Relaxed structures from a DFT study of interstitial As in Si (Fd-3m)

They can include metastable forms and reference structures, such as a clean host or a free molecule. Learned potentials proposed many of the starting structures, and made any amorphous part.

A periodic cell (AsSi216, net moment 1 μB), relaxed in HSE06:
217
Lattice="16.3327 0 0 0 0 16.3327 0 -16.3327 0" pbc="T T T"
Si 11.602 -4.764 0.645
Si 14.292 -2.075 0.645
Si 0.671 -15.657 0.681
Si 6.104 -15.636 0.69
Si 3.388 -12.924 0.685
Si 8.83 -12.909 0.69
Si 14.27 -12.941 0.685
Si 0.678 -10.215 0.681
Si 6.119 -10.193 0.685
Si 11.568 -10.204 0.685
Si 3.41 -7.483 0.681
Si 8.851 -7.476 0.681
Si 14.304 -7.501 0.678
Si 0.695 -4.777 0.678
Si 6.136 -4.743 0.686
Si 3.399 -2.04 0.685
Si 11.516 -15.486 0.817
Si 8.68 -1.989 0.817
Si 4.746 -14.279 2.05
Si 15.639 -14.298 2.044
Si 2.032 -11.569 2.049
Si 7.473 -11.552 2.05
Si 15.655 -8.854 2.047
Si 4.763 -8.837 2.049
Si 10.207 -8.841 2.044
Si 2.049 -6.128 2.047
Si 7.493 -6.112 2.044
Si 12.936 -6.133 2.032
Si 10.212 -3.38 2.003
Si 15.66 -3.408 2.032
Si 2.035 -0.68 2.044
Si 12.907 -0.685 2.003
Si 12.922 -11.565 2.053
Si 4.759 -3.395 2.053
Si 10.173 -14.168 2.166
Si 7.363 -0.646 2.166
Si 14.275 -15.663 3.394
Si 3.389 -15.648 3.41
Si 8.824 -15.629 3.441
Si 0.668 -12.932 3.402
Si 6.117 -12.922 3.409
Si 3.399 -10.205 3.403
Si 8.843 -10.194 3.41
Si 14.291 -10.208 3.406
Si 0.682 -7.488 3.401
Si 6.126 -7.474 3.402
Si 11.573 -7.483 3.402
Si 3.403 -4.764 3.406
Si 14.293 -4.765 3.392
Si 8.857 -4.747 3.394
Si 0.678 -2.045 3.402
Si 11.561 -2.034 3.39
Si 11.567 -12.855 3.486
Si 6.05 -2.04 3.486
Si 12.926 -3.399 4.747
Si 2.03 -14.287 4.766
Si 7.467 -14.273 4.793
Si 12.928 -14.29 4.768
Si 4.757 -11.563 4.768
Si 15.647 -11.572 4.767
Si 10.194 -11.519 4.814
Si 2.041 -8.846 4.765
Si 7.482 -8.835 4.766
Si 12.93 -8.845 4.765
Si 4.766 -6.12 4.767
Si 10.208 -6.118 4.757
Si 15.652 -6.125 4.757
Si 2.039 -3.402 4.765
Si 7.485 -3.4 4.768
Si 4.714 -0.667 4.814
Si 10.204 -0.677 4.764
Si 15.645 -0.681 4.757
Si 0.673 -15.656 6.121
Si 11.566 -15.651 6.126
Si 6.109 -15.644 6.145
Si 3.396 -12.928 6.125
Si 8.838 -12.914 6.145
Si 14.29 -12.936 6.127
Si 0.68 -10.211 6.123
Si 6.123 -10.202 6.125
Si 11.572 -10.184 6.149
Si 3.406 -7.486 6.123
Si 8.85 -7.478 6.121
Si 14.296 -7.488 6.119
Si 0.682 -4.769 6.119
Si 6.131 -4.763 6.127
Si 11.572 -4.761 6.115
Si 3.379 -2.045 6.149
Si 8.845 -2.038 6.126
Si 14.289 -2.045 6.115
Si 4.751 -14.282 7.499
Si 10.205 -14.288 7.487
Si 15.651 -14.294 7.486
Si 2.039 -11.569 7.488
Si 7.477 -11.557 7.499
Si 12.929 -11.574 7.484
Si 15.654 -8.851 7.482
Si 4.764 -8.844 7.488
Si 10.205 -8.837 7.487
Si 2.046 -6.127 7.482
Si 7.489 -6.124 7.486
Si 12.934 -6.127 7.474
Si 4.768 -3.402 7.484
Si 10.21 -3.404 7.48
Si 15.654 -3.406 7.474
Si 2.031 -0.678 7.487
Si 7.483 -0.678 7.487
Si 12.931 -0.683 7.48
Si 3.39 -15.651 8.849
Si 14.294 -15.66 8.844
Si 8.843 -15.649 8.845
Si 0.681 -12.937 8.846
Si 11.569 -12.931 8.847
Si 3.404 -10.209 8.847
Si 8.846 -10.195 8.849
Si 14.297 -10.222 8.839
Si 0.687 -7.493 8.841
Si 6.132 -7.486 8.846
Si 11.58 -7.499 8.829
Si 3.417 -4.77 8.839
Si 8.855 -4.767 8.844
Si 14.3 -4.773 8.834
Si 0.694 -2.052 8.829
Si 6.126 -2.041 8.847
Si 11.575 -2.048 8.84
Si 6.117 -12.923 8.855
Si 2.035 -14.293 10.216
Si 7.483 -14.288 10.207
Si 12.931 -14.297 10.204
Si 4.76 -11.565 10.217
Si 10.207 -11.562 10.199
Si 15.654 -11.58 10.207
Si 2.045 -8.851 10.208
Si 12.936 -8.864 10.191
Si 7.487 -8.84 10.216
Si 10.215 -6.158 10.177
Si 4.775 -6.126 10.207
Si 15.661 -6.134 10.199
Si 2.058 -3.409 10.191
Si 7.491 -3.404 10.204
Si 12.941 -3.413 10.192
Si 4.756 -0.68 10.199
Si 10.21 -0.683 10.194
Si 15.686 -0.688 10.177
Si 14.306 -7.516 11.547
Si 0.711 -4.779 11.547
Si 11.588 -4.823 11.516
Si 14.35 -2.061 11.516
Si 0.674 -15.657 11.574
Si 11.567 -15.663 11.559
Si 6.111 -15.649 11.558
Si 3.398 -12.932 11.571
Si 8.844 -12.917 11.558
Si 14.288 -12.938 11.57
Si 0.686 -10.222 11.563
Si 6.127 -10.204 11.571
Si 11.57 -10.208 11.563
Si 3.416 -7.492 11.563
Si 8.852 -7.48 11.574
Si 6.132 -4.761 11.57
Si 3.403 -2.042 11.562
Si 8.857 -2.04 11.559
Si 10.205 -3.484 12.843
Si 13.012 -0.677 12.844
Si 4.758 -14.288 12.934
Si 10.221 -14.267 12.907
Si 15.637 -14.302 12.941
Si 2.039 -11.576 12.935
Si 7.483 -11.564 12.934
Si 12.929 -11.568 12.924
Si 15.664 -8.866 12.926
Si 4.771 -8.845 12.935
Si 10.211 -8.849 12.927
Si 12.954 -6.165 12.905
Si 2.06 -6.137 12.926
Si 7.496 -6.11 12.941
Si 4.763 -3.402 12.924
Si 15.693 -3.426 12.905
Si 2.043 -0.684 12.927
Si 7.462 -0.694 12.907
Si 11.928 -2.401 13.948
Si 8.721 -15.526 14.194
Si 14.461 -4.933 14.231
Si 3.396 -15.65 14.293
Si 14.276 -15.67 14.309
Si 0.671 -12.936 14.294
Si 6.078 -12.883 14.294
Si 11.56 -12.914 14.29
Si 3.407 -10.212 14.288
Si 8.845 -10.201 14.293
Si 14.293 -10.215 14.289
Si 0.741 -7.546 14.279
Si 6.131 -7.477 14.294
Si 11.58 -7.494 14.284
Si 3.41 -4.766 14.289
Si 8.864 -4.749 14.309
Si 0.689 -2.052 14.284
Si 6.108 -2.033 14.29
Si 12.892 -14.292 15.649
Si 7.42 -14.225 15.65
Si 10.225 -6.13 15.649
Si 13.143 -3.616 15.566
Si 7.487 -3.365 15.649
Si 15.657 -0.698 15.649
Si 2.033 -14.293 15.656
Si 10.2 -11.56 15.659
Si 15.641 -11.579 15.658
Si 4.742 -11.547 15.665
Si 2.07 -8.875 15.659
Si 12.935 -8.853 15.651
Si 7.488 -8.839 15.656
Si 15.75 -6.223 15.659
Si 4.774 -6.114 15.658
Si 2.048 -3.408 15.651
Si 4.754 -0.673 15.659
As 11.245 -1.717 16.002
Si 9.643 -0.116 16.067

A periodic cell (AsSi216, charge +1), relaxed in HSE06:
217
Lattice="16.3327 0 0 0 0 16.3327 0 -16.3327 0" pbc="T T T"
Si 3.415 -12.976 0.626
Si 0.673 -10.215 0.635
Si 6.222 -10.24 0.582
Si 3.413 -7.476 0.645
Si 14.245 -7.474 0.626
Si 0.648 -4.667 0.582
Si 0.682 -15.655 0.679
Si 6.131 -15.651 0.686
Si 11.567 -15.654 0.679
Si 8.855 -12.94 0.682
Si 14.289 -12.933 0.676
Si 11.566 -10.207 0.679
Si 8.848 -7.484 0.685
Si 6.123 -4.766 0.684
Si 11.57 -4.757 0.686
Si 3.405 -2.041 0.685
Si 8.849 -2.04 0.684
Si 14.281 -2.034 0.682
Si 1.997 -11.66 1.941
Si 4.882 -8.882 1.905
Si 15.561 -8.891 1.94
Si 2.007 -6.007 1.905
Si 4.763 -14.291 2.042
Si 10.208 -14.301 2.042
Si 15.641 -14.302 2.037
Si 7.501 -11.574 2.037
Si 12.92 -11.58 2.037
Si 10.208 -8.847 2.043
Si 12.931 -6.125 2.042
Si 10.203 -3.404 2.045
Si 15.647 -3.388 2.037
Si 2.042 -0.68 2.043
Si 7.484 -0.685 2.045
Si 12.921 -0.68 2.041
Si 7.474 -6.132 2.05
Si 4.756 -3.415 2.05
Si 3.526 -10.393 3.125
Si 0.496 -7.362 3.125
Si 3.406 -15.654 3.402
Si 8.843 -15.654 3.403
Si 14.284 -15.658 3.403
Si 0.682 -12.955 3.395
Si 6.117 -12.916 3.403
Si 11.563 -12.937 3.403
Si 8.85 -10.21 3.403
Si 14.267 -10.206 3.395
Si 6.112 -7.516 3.4
Si 11.567 -7.482 3.402
Si 3.372 -4.777 3.4
Si 8.84 -4.766 3.404
Si 14.306 -4.772 3.403
Si 0.679 -2.038 3.403
Si 6.122 -2.048 3.404
Si 11.567 -2.046 3.403
As 2.63 -8.259 3.551
Si 15.64 -11.581 4.726
Si 2.042 -14.3 4.766
Si 7.482 -14.285 4.761
Si 12.927 -14.294 4.762
Si 4.749 -11.552 4.786
Si 10.207 -11.572 4.764
Si 7.494 -8.844 4.764
Si 12.921 -8.847 4.766
Si 4.723 -6.166 4.77
Si 10.207 -6.122 4.764
Si 15.669 -6.14 4.786
Si 2.045 -3.395 4.764
Si 7.483 -3.406 4.768
Si 12.937 -3.406 4.761
Si 4.767 -0.681 4.764
Si 10.207 -0.682 4.763
Si 15.649 -0.681 4.764
Si 2.071 -8.818 5.63
Si 0.679 -15.656 6.126
Si 11.567 -15.654 6.124
Si 6.125 -15.649 6.122
Si 3.388 -12.932 6.131
Si 8.844 -12.928 6.125
Si 14.29 -12.931 6.122
Si 6.126 -10.183 6.136
Si 11.565 -10.21 6.126
Si 8.85 -7.482 6.128
Si 14.289 -7.501 6.131
Si 0.706 -4.762 6.136
Si 6.113 -4.776 6.113
Si 11.573 -4.763 6.122
Si 3.407 -2.039 6.128
Si 8.847 -2.042 6.123
Si 14.293 -2.044 6.125
Si 0.539 -10.35 6.314
Si 3.562 -7.327 6.496
Si 4.765 -14.288 7.486
Si 10.207 -14.291 7.483
Si 15.654 -14.292 7.485
Si 7.482 -11.567 7.487
Si 12.929 -11.567 7.485
Si 10.208 -8.845 7.486
Si 7.491 -6.116 7.485
Si 12.933 -6.124 7.486
Si 4.772 -3.397 7.485
Si 10.213 -3.398 7.482
Si 15.654 -3.407 7.487
Si 2.043 -0.68 7.486
Si 7.491 -0.675 7.482
Si 12.93 -0.681 7.483
Si 2.064 -11.622 7.575
Si 4.869 -8.869 7.642
Si 15.6 -8.825 7.575
Si 2.019 -6.02 7.642
Si 3.404 -15.652 8.845
Si 8.851 -15.652 8.845
Si 14.288 -15.651 8.842
Si 6.126 -12.931 8.849
Si 11.57 -12.934 8.842
Si 8.85 -10.206 8.847
Si 11.569 -7.484 8.845
Si 8.852 -4.756 8.842
Si 14.291 -4.763 8.849
Si 0.682 -2.039 8.847
Si 6.133 -2.037 8.842
Si 11.569 -2.038 8.845
Si 0.67 -12.966 8.892
Si 3.413 -10.215 8.906
Si 14.255 -10.218 8.892
Si 0.674 -7.476 8.906
Si 6.205 -7.462 8.929
Si 3.427 -4.684 8.929
Si 2.051 -14.309 10.227
Si 7.491 -14.293 10.205
Si 12.928 -14.293 10.205
Si 4.778 -11.586 10.239
Si 10.21 -11.572 10.201
Si 15.648 -11.573 10.227
Si 2.045 -8.844 10.243
Si 12.912 -8.838 10.227
Si 4.779 -6.109 10.236
Si 10.211 -6.118 10.201
Si 15.635 -6.11 10.239
Si 7.493 -3.396 10.204
Si 12.928 -3.398 10.205
Si 4.771 -0.678 10.201
Si 10.21 -0.679 10.208
Si 15.649 -0.678 10.201
Si 7.534 -8.851 10.254
Si 2.038 -3.355 10.254
Si 0.676 -15.656 11.567
Si 6.132 -15.656 11.563
Si 11.569 -15.652 11.569
Si 3.407 -12.943 11.585
Si 8.853 -12.933 11.562
Si 14.283 -12.938 11.574
Si 0.677 -10.211 11.585
Si 6.139 -10.209 11.582
Si 11.565 -10.213 11.567
Si 3.413 -7.475 11.585
Si 8.877 -7.476 11.588
Si 14.278 -7.482 11.585
Si 11.565 -4.757 11.563
Si 0.68 -4.749 11.582
Si 6.142 -4.746 11.581
Si 3.413 -2.012 11.587
Si 8.85 -2.039 11.57
Si 14.288 -2.036 11.562
Si 4.773 -14.307 12.93
Si 10.209 -14.292 12.929
Si 15.647 -14.299 12.926
Si 2.044 -11.575 12.934
Si 7.499 -11.576 12.93
Si 12.922 -11.574 12.926
Si 4.775 -8.846 12.933
Si 10.228 -8.846 12.923
Si 15.646 -8.844 12.934
Si 2.043 -6.114 12.933
Si 7.503 -6.114 12.932
Si 12.914 -6.116 12.93
Si 4.775 -3.386 12.932
Si 10.208 -3.4 12.931
Si 15.645 -3.389 12.93
Si 2.043 -0.661 12.923
Si 7.489 -0.68 12.931
Si 12.929 -0.68 12.929
Si 3.411 -15.666 14.286
Si 8.849 -15.653 14.29
Si 14.288 -15.654 14.292
Si 0.678 -12.941 14.28
Si 6.137 -12.945 14.278
Si 11.568 -12.933 14.292
Si 3.41 -10.211 14.284
Si 8.88 -10.213 14.265
Si 14.28 -10.211 14.28
Si 0.678 -7.478 14.284
Si 6.141 -7.48 14.279
Si 11.555 -7.478 14.286
Si 8.853 -4.757 14.301
Si 14.276 -4.752 14.278
Si 3.409 -4.747 14.279
Si 0.675 -2.008 14.265
Si 6.132 -2.036 14.301
Si 11.568 -2.039 14.29
Si 2.039 -14.318 15.623
Si 4.778 -11.583 15.626
Si 15.64 -11.581 15.628
Si 2.047 -8.841 15.632
Si 7.541 -8.837 15.6
Si 12.903 -8.85 15.623
Si 4.776 -6.113 15.628
Si 15.639 -6.111 15.626
Si 2.052 -3.347 15.6
Si 7.491 -14.295 15.654
Si 12.927 -14.294 15.651
Si 10.211 -11.573 15.654
Si 10.209 -6.12 15.662
Si 7.488 -3.401 15.66
Si 12.926 -3.398 15.654
Si 4.769 -0.68 15.662
Si 10.207 -0.682 15.651
Si 15.649 -0.678 15.654

A periodic cell (AsSi216, charge +2, net moment 1 μB), relaxed in HSE06:
217
Lattice="16.3327 0 0 0 0 16.3327 0 -16.3327 0" pbc="T T T"
Si 0.672 -15.653 0.673
Si 6.129 -15.658 0.666
Si 11.595 -15.664 0.656
Si 3.394 -12.926 0.673
Si 8.852 -12.933 0.673
Si 14.293 -12.93 0.684
Si 0.677 -10.206 0.684
Si 6.125 -10.21 0.682
Si 11.572 -10.21 0.68
Si 3.402 -7.488 0.682
Si 8.852 -7.489 0.677
Si 14.292 -7.487 0.68
Si 0.683 -4.768 0.677
Si 6.132 -4.788 0.656
Si 11.572 -4.768 0.676
Si 8.855 -2.053 0.668
Si 3.401 -2.048 0.67
Si 14.298 -2.048 0.673
Si 4.76 -14.298 2.015
Si 10.25 -14.287 1.999
Si 15.655 -14.293 2.044
Si 2.041 -11.569 2.042
Si 7.495 -11.572 2.037
Si 12.934 -11.568 2.041
Si 4.766 -8.849 2.042
Si 10.212 -8.847 2.035
Si 15.649 -8.847 2.043
Si 2.038 -6.131 2.039
Si 7.488 -6.134 2.034
Si 12.931 -6.128 2.039
Si 4.753 -3.451 1.993
Si 10.212 -3.408 2.036
Si 15.654 -3.409 2.035
Si 2.027 -0.691 2.024
Si 7.481 -0.698 2.02
Si 12.944 -0.685 2.032
Si 8.921 -15.699 3.33
Si 6.12 -2.109 3.335
Si 14.294 -15.654 3.4
Si 3.378 -15.636 3.365
Si 0.68 -12.923 3.405
Si 6.101 -12.931 3.378
Si 11.579 -12.935 3.396
Si 3.398 -10.207 3.4
Si 8.845 -10.202 3.396
Si 14.291 -10.208 3.403
Si 0.68 -7.49 3.401
Si 6.125 -7.487 3.399
Si 11.572 -7.491 3.398
Si 3.401 -4.774 3.396
Si 8.855 -4.777 3.391
Si 14.298 -4.772 3.396
Si 11.592 -2.056 3.388
Si 0.676 -2.046 3.399
Si 7.583 -14.27 4.626
Si 4.65 -0.809 4.635
Si 10.226 -11.549 4.739
Si 7.481 -3.424 4.746
Si 2.033 -14.305 4.766
Si 12.938 -14.289 4.76
Si 4.78 -11.555 4.766
Si 15.651 -11.566 4.767
Si 2.042 -8.845 4.765
Si 7.492 -8.841 4.76
Si 12.931 -8.847 4.762
Si 4.762 -6.13 4.758
Si 10.214 -6.132 4.759
Si 15.651 -6.132 4.761
Si 2.027 -3.42 4.753
Si 12.944 -3.412 4.759
Si 10.247 -0.691 4.753
Si 15.65 -0.685 4.759
Si 6.508 -16.182 5.595
Si 0.666 -15.651 6.126
Si 11.586 -15.655 6.122
Si 3.334 -12.852 6.093
Si 8.863 -12.906 6.137
Si 14.291 -12.927 6.125
Si 0.668 -10.192 6.123
Si 6.119 -10.181 6.129
Si 11.573 -10.204 6.129
Si 3.397 -7.48 6.124
Si 8.851 -7.485 6.124
Si 14.293 -7.491 6.123
Si 0.672 -4.771 6.124
Si 6.129 -4.778 6.119
Si 11.595 -4.789 6.113
Si 3.378 -2.079 6.141
Si 8.921 -2.114 6.078
Si 14.294 -2.044 6.123
Si 7.037 -14.558 7.219
Si 10.233 -14.289 7.488
Si 15.645 -14.288 7.489
Si 12.932 -11.566 7.485
Si 2.011 -11.534 7.515
Si 7.471 -11.531 7.499
Si 4.756 -8.829 7.494
Si 10.211 -8.843 7.484
Si 15.646 -8.841 7.492
Si 2.034 -6.125 7.486
Si 7.49 -6.129 7.485
Si 12.943 -6.135 7.488
Si 4.76 -3.43 7.479
Si 10.25 -3.445 7.49
Si 15.655 -3.4 7.484
Si 7.584 -0.819 7.507
Si 2.033 -0.678 7.472
Si 12.938 -0.684 7.488
As 4.652 -14.146 7.631
Si 0.668 -7.475 8.85
Si 11.572 -7.485 8.849
Si 8.852 -4.771 8.844
Si 14.293 -4.76 8.846
Si 6.101 -2.066 8.846
Si 11.579 -2.048 8.842
Si 3.335 -15.684 8.925
Si 14.291 -15.652 8.85
Si 8.863 -15.64 8.871
Si 0.663 -12.924 8.853
Si 11.578 -12.921 8.856
Si 3.383 -10.169 8.858
Si 8.854 -10.189 8.867
Si 14.287 -10.203 8.85
Si 6.125 -7.478 8.851
Si 3.394 -4.771 8.851
Si 0.68 -2.039 8.854
Si 6.095 -12.769 9.008
Si 2.011 -14.262 10.243
Si 7.471 -14.278 10.246
Si 12.932 -14.292 10.211
Si 10.211 -11.563 10.214
Si 15.643 -11.56 10.216
Si 2.022 -8.824 10.221
Si 7.482 -8.831 10.219
Si 12.929 -8.844 10.212
Si 4.761 -6.123 10.212
Si 10.212 -6.125 10.21
Si 15.647 -6.117 10.212
Si 2.041 -3.403 10.208
Si 7.495 -3.407 10.205
Si 12.934 -3.404 10.209
Si 4.78 -0.679 10.222
Si 10.226 -0.705 10.228
Si 15.651 -0.677 10.211
Si 4.696 -11.457 10.32
Si 0.668 -15.654 11.585
Si 6.119 -15.648 11.596
Si 11.573 -15.648 11.573
Si 3.383 -12.919 11.608
Si 8.854 -12.91 11.588
Si 14.287 -12.927 11.573
Si 0.673 -10.201 11.576
Si 6.132 -10.154 11.623
Si 11.571 -10.202 11.575
Si 3.398 -7.475 11.577
Si 8.852 -7.48 11.574
Si 14.29 -7.482 11.571
Si 0.677 -4.76 11.571
Si 6.125 -4.763 11.567
Si 11.573 -4.764 11.567
Si 3.398 -2.044 11.57
Si 8.845 -2.049 11.575
Si 14.291 -2.041 11.568
Si 4.756 -14.283 12.948
Si 10.211 -14.292 12.934
Si 15.646 -14.285 12.936
Si 7.482 -11.558 12.945
Si 12.929 -11.565 12.933
Si 10.209 -8.844 12.933
Si 15.647 -8.842 12.935
Si 2.036 -6.118 12.933
Si 7.487 -6.122 12.93
Si 12.93 -6.124 12.931
Si 4.766 -3.402 12.928
Si 10.212 -3.409 12.929
Si 15.649 -3.401 12.93
Si 2.042 -0.679 12.931
Si 7.492 -0.684 12.936
Si 12.931 -0.682 12.929
Si 2.022 -11.556 12.953
Si 4.753 -8.817 12.96
Si 3.397 -15.653 14.297
Si 8.851 -15.653 14.292
Si 14.293 -15.654 14.286
Si 0.668 -12.927 14.302
Si 6.125 -12.926 14.299
Si 11.572 -12.928 14.292
Si 3.398 -10.2 14.302
Si 8.852 -10.203 14.297
Si 14.29 -10.206 14.295
Si 0.679 -7.484 14.293
Si 6.128 -7.476 14.301
Si 11.571 -7.485 14.292
Si 3.402 -4.762 14.289
Si 8.852 -4.767 14.288
Si 14.292 -4.765 14.29
Si 0.68 -2.043 14.287
Si 6.125 -2.045 14.29
Si 11.572 -2.046 14.286
Si 7.49 -14.292 15.648
Si 12.943 -14.289 15.642
Si 4.759 -6.131 15.646
Si 2.038 -3.405 15.646
Si 7.488 -3.41 15.643
Si 12.931 -3.405 15.649
Si 4.762 -0.686 15.647
Si 10.214 -0.685 15.645
Si 15.651 -0.683 15.645
Si 2.034 -14.291 15.652
Si 4.761 -11.565 15.654
Si 10.212 -11.567 15.652
Si 15.647 -11.565 15.66
Si 2.036 -8.844 15.659
Si 7.487 -8.847 15.655
Si 12.93 -8.846 15.653
Si 10.21 -6.127 15.65
Si 15.651 -6.125 15.652

A periodic cell (AsSi216, charge +3), relaxed in HSE06:
217
Lattice="16.3327 0 0 0 0 16.3327 0 -16.3327 0" pbc="T T T"
Si 0.667 -15.649 0.684
As 6.067 -15.595 0.738
Si 11.592 -15.624 0.709
Si 3.371 -12.899 0.666
Si 8.866 -12.9 0.711
Si 14.292 -12.924 0.686
Si 0.674 -10.202 0.68
Si 6.121 -10.194 0.684
Si 11.573 -10.205 0.685
Si 3.396 -7.487 0.686
Si 8.848 -7.493 0.681
Si 14.297 -7.492 0.679
Si 0.677 -4.768 0.685
Si 6.096 -4.787 0.709
Si 11.599 -4.794 0.664
Si 3.372 -2.062 0.711
Si 14.298 -2.043 0.681
Si 8.92 -2.115 0.757
Si 15.647 -14.286 2.047
Si 12.932 -11.564 2.044
Si 7.477 -11.548 2.049
Si 4.758 -8.842 2.047
Si 10.21 -8.848 2.045
Si 15.652 -8.847 2.046
Si 2.037 -6.127 2.044
Si 7.491 -6.138 2.046
Si 12.945 -6.14 2.05
Si 15.652 -3.405 2.045
Si 2.02 -0.672 2.049
Si 12.943 -0.686 2.046
Si 10.216 -14.276 2.057
Si 4.661 -14.189 2.144
Si 2.025 -11.553 2.054
Si 10.292 -3.487 2.114
Si 4.749 -3.411 2.057
Si 7.507 -0.702 2.126
Si 3.371 -15.667 3.434
Si 8.867 -15.622 3.433
Si 14.292 -15.647 3.409
Si 0.673 -12.926 3.407
Si 6.139 -12.899 3.434
Si 11.578 -12.917 3.416
Si 3.398 -10.2 3.407
Si 8.851 -10.201 3.411
Si 14.292 -10.206 3.406
Si 0.678 -7.487 3.406
Si 6.119 -7.487 3.409
Si 11.572 -7.491 3.405
Si 3.39 -4.774 3.416
Si 8.837 -4.788 3.425
Si 14.296 -4.767 3.405
Si 6.095 -2.062 3.433
Si 0.673 -2.046 3.411
Si 11.593 -2.032 3.425
Si 2.025 -14.279 4.78
Si 7.477 -14.284 4.786
Si 12.932 -14.289 4.769
Si 4.751 -11.553 4.78
Si 10.208 -11.564 4.769
Si 15.649 -11.565 4.768
Si 2.037 -8.844 4.768
Si 7.485 -8.845 4.767
Si 12.932 -8.848 4.767
Si 4.761 -6.127 4.769
Si 10.217 -6.138 4.775
Si 15.653 -6.127 4.767
Si 2.036 -3.404 4.769
Si 7.493 -3.407 4.777
Si 12.943 -3.412 4.775
Si 4.756 -0.672 4.786
Si 10.212 -0.688 4.777
Si 15.65 -0.68 4.767
Si 0.674 -15.653 6.131
Si 6.121 -15.649 6.139
Si 11.573 -15.648 6.128
Si 3.398 -12.926 6.133
Si 8.851 -12.922 6.132
Si 14.292 -12.927 6.127
Si 0.678 -10.206 6.127
Si 6.125 -10.202 6.131
Si 11.571 -10.206 6.128
Si 3.4 -7.487 6.127
Si 8.847 -7.491 6.13
Si 14.292 -7.487 6.126
Si 0.678 -4.767 6.128
Si 6.12 -4.768 6.128
Si 11.572 -4.768 6.128
Si 3.395 -2.046 6.132
Si 8.848 -2.043 6.134
Si 14.295 -2.042 6.129
Si 4.758 -14.286 7.491
Si 10.21 -14.289 7.485
Si 15.652 -14.287 7.486
Si 2.037 -11.565 7.489
Si 7.485 -11.566 7.488
Si 12.932 -11.566 7.485
Si 4.759 -8.847 7.486
Si 10.211 -8.847 7.486
Si 15.651 -8.847 7.487
Si 2.038 -6.127 7.485
Si 7.486 -6.128 7.484
Si 12.933 -6.128 7.487
Si 4.761 -3.405 7.486
Si 10.212 -3.407 7.485
Si 15.652 -3.406 7.486
Si 2.038 -0.68 7.488
Si 7.486 -0.681 7.487
Si 12.933 -0.681 7.484
Si 8.848 -15.652 8.84
Si 14.297 -15.654 8.841
Si 3.396 -15.647 8.846
Si 0.678 -12.927 8.846
Si 6.119 -12.924 8.846
Si 11.572 -12.928 8.842
Si 3.4 -10.206 8.846
Si 8.847 -10.204 8.843
Si 14.292 -10.207 8.846
Si 0.679 -7.487 8.846
Si 6.126 -7.492 8.841
Si 11.572 -7.488 8.845
Si 3.4 -4.767 8.842
Si 8.853 -4.771 8.84
Si 14.293 -4.768 8.845
Si 0.676 -2.042 8.843
Si 6.124 -2.043 8.84
Si 11.576 -2.048 8.84
Si 2.037 -14.289 10.206
Si 7.491 -14.287 10.195
Si 12.945 -14.283 10.193
Si 4.761 -11.564 10.206
Si 10.217 -11.558 10.195
Si 15.653 -11.566 10.206
Si 2.038 -8.848 10.206
Si 7.486 -8.849 10.205
Si 12.933 -8.847 10.205
Si 4.755 -6.14 10.193
Si 10.21 -6.13 10.203
Si 15.651 -6.128 10.205
Si 2.03 -3.412 10.195
Si 7.483 -3.411 10.19
Si 12.935 -3.405 10.203
Si 4.759 -0.686 10.195
Si 10.215 -0.678 10.19
Si 15.653 -0.681 10.205
Si 11.599 -15.669 11.539
Si 6.096 -15.624 11.546
Si 8.837 -12.908 11.545
Si 6.141 -4.794 11.539
Si 8.875 -2.07 11.538
Si 3.38 -2.032 11.545
Si 0.677 -15.648 11.565
Si 3.39 -12.917 11.56
Si 14.296 -12.928 11.566
Si 0.678 -10.206 11.567
Si 6.12 -10.205 11.565
Si 11.572 -10.205 11.566
Si 3.4 -7.491 11.566
Si 8.853 -7.493 11.562
Si 14.293 -7.488 11.566
Si 0.677 -4.768 11.566
Si 11.582 -4.777 11.556
Si 14.297 -2.048 11.562
Si 10.292 -14.219 12.846
Si 4.691 -3.488 12.846
Si 7.49 -0.684 12.847
Si 4.749 -14.276 12.922
Si 15.652 -14.289 12.928
Si 2.036 -11.564 12.93
Si 7.493 -11.556 12.926
Si 12.943 -11.558 12.921
Si 4.761 -8.848 12.928
Si 10.212 -8.848 12.926
Si 15.652 -8.847 12.927
Si 2.03 -6.138 12.921
Si 7.483 -6.143 12.923
Si 12.935 -6.13 12.928
Si 10.222 -3.417 12.916
Si 15.653 -3.407 12.926
Si 2.028 -0.688 12.926
Si 12.948 -0.678 12.923
Si 8.919 -15.576 14.219
Si 6.048 -2.115 14.218
Si 14.298 -15.652 14.29
Si 3.372 -15.622 14.271
Si 0.673 -12.922 14.287
Si 6.095 -12.9 14.272
Si 11.593 -12.908 14.301
Si 3.395 -10.201 14.287
Si 8.848 -10.199 14.29
Si 14.295 -10.204 14.291
Si 0.676 -7.491 14.291
Si 6.124 -7.493 14.29
Si 11.576 -7.493 14.285
Si 3.38 -4.788 14.301
Si 8.875 -4.795 14.263
Si 14.297 -4.771 14.285
Si 11.6 -2.07 14.263
Si 0.671 -2.043 14.29
Si 7.626 -0.823 15.512
Si 12.943 -14.287 15.647
Si 7.507 -14.207 15.631
Si 10.212 -11.556 15.645
Si 4.759 -6.138 15.647
Si 7.49 -3.486 15.648
Si 2.028 -3.407 15.645
Si 4.679 -0.702 15.631
Si 10.291 -0.684 15.648
Si 2.02 -14.284 15.661
Si 15.65 -11.566 15.653
Si 4.756 -11.548 15.661
Si 2.038 -8.845 15.653
Si 7.486 -8.846 15.652
Si 12.933 -8.849 15.652
Si 10.215 -6.143 15.655
Si 15.653 -6.128 15.652
Si 12.948 -3.411 15.655
Si 15.651 -0.681 15.652
